Relaxed structures: R-3m SrCN2(01-12) on R3m BaTiO3(11-20)

1 cell of SrCN2(01-12) on 1 of BaTiO3(11-20), with [2-1-10] along [1-10-1]; the film is strained by +2.4% and +1.2% in the plane and +0.5% along its normal. The learned potential PET-MAD placed the film on the substrate, for up to three pairs of terminations. DFT then relaxed up to 6 Å on each side of the interface, with the rest of the substrate held and the rest of the film rigid, and the same atoms of each slab alone.

The interface (7 Ba, 6 C, 12 N, 21 O, 6 Sr and 7 Ti atoms), relaxed in r2SCAN+rVV10:
59
Lattice="4.0016 0 0 0.0153 5.6645 0 0 0 50.4" pbc="T T F"
O 1.975 4.232 6.993
Ba 3.998 5.642 8.025
O 3.96 2.667 8.168
Ti 2.004 3.031 8.248
O 1.957 1.244 9.508
O 1.97 4.158 9.659
Ti 2.058 0.079 10.966
Ba 4.006 2.823 11.023
O 3.941 5.612 10.97
O 1.961 1.338 12.387
O 1.969 4.17 12.423
O 3.941 2.771 13.818
Ti 2.047 2.886 13.818
Ba 4.014 5.661 13.818
O 1.961 1.338 15.249
O 1.969 4.17 15.214
Ti 2.039 0.054 16.645
Ba 4.007 2.829 16.645
O 3.949 5.604 16.645
O 1.961 1.338 18.041
O 1.969 4.17 18.076
O 3.941 2.771 19.472
Ti 2.047 2.886 19.472
Ba 4.014 5.661 19.472
O 1.96 1.337 20.915
O 1.967 4.164 20.858
Ti 2.05 0.054 22.308
Ba 4.003 2.823 22.288
O 3.94 5.605 22.313
O 1.951 1.293 23.725
O 1.966 4.167 23.691
O 3.938 2.765 25.131
Ti 2.022 2.937 25.095
Ba 0.011 0.032 25.165
O 1.919 4.121 26.435
N 1.905 1.465 26.82
C 2.525 0.779 27.642
Sr 3.999 3.224 27.756
N 3.235 0.144 28.403
N 0.874 3.45 30.249
C 0.884 2.348 30.81
Sr 2.87 5.21 30.827
N 0.887 1.248 31.363
N 2.89 4.953 33.396
Sr 0.875 1.026 33.954
C 2.884 3.859 33.956
N 2.879 2.765 34.515
N 0.878 0.733 36.53
Sr 2.88 2.471 37.089
C 0.887 5.304 37.09
N 0.883 4.21 37.649
N 2.876 2.303 39.73
C 2.868 1.144 40.142
Sr 0.876 3.966 40.238
N 2.877 5.653 40.557
N 0.874 4.073 42.921
Sr 2.859 0.084 43.119
C 0.864 2.86 43.179
N 0.857 1.657 43.387

The strained slab of R-3m SrCN2(01-12) alone (6 C, 12 N and 6 Sr atoms), relaxed in r2SCAN+rVV10:
24
Lattice="4.0016 0 0 0.0153 5.6645 0 0 0 28.8" pbc="T T F"
N 2.867 1.824 6.574
C 2.859 0.619 6.782
Sr 0.866 3.397 6.827
N 2.866 5.068 7.023
N 0.865 3.52 9.384
Sr 2.866 5.204 9.703
C 0.857 2.362 9.8
N 0.849 1.199 10.207
N 2.865 4.952 12.276
Sr 0.85 1.025 12.834
C 2.859 3.858 12.835
N 2.854 2.764 13.395
N 0.853 0.732 15.41
Sr 2.855 2.47 15.969
C 0.863 5.303 15.97
N 0.858 4.209 16.529
N 2.851 2.302 18.61
C 2.843 1.144 19.022
Sr 0.851 3.965 19.118
N 2.852 5.652 19.437
N 0.849 4.072 21.801
Sr 2.834 0.083 21.999
C 0.839 2.859 22.059
N 0.832 1.657 22.267
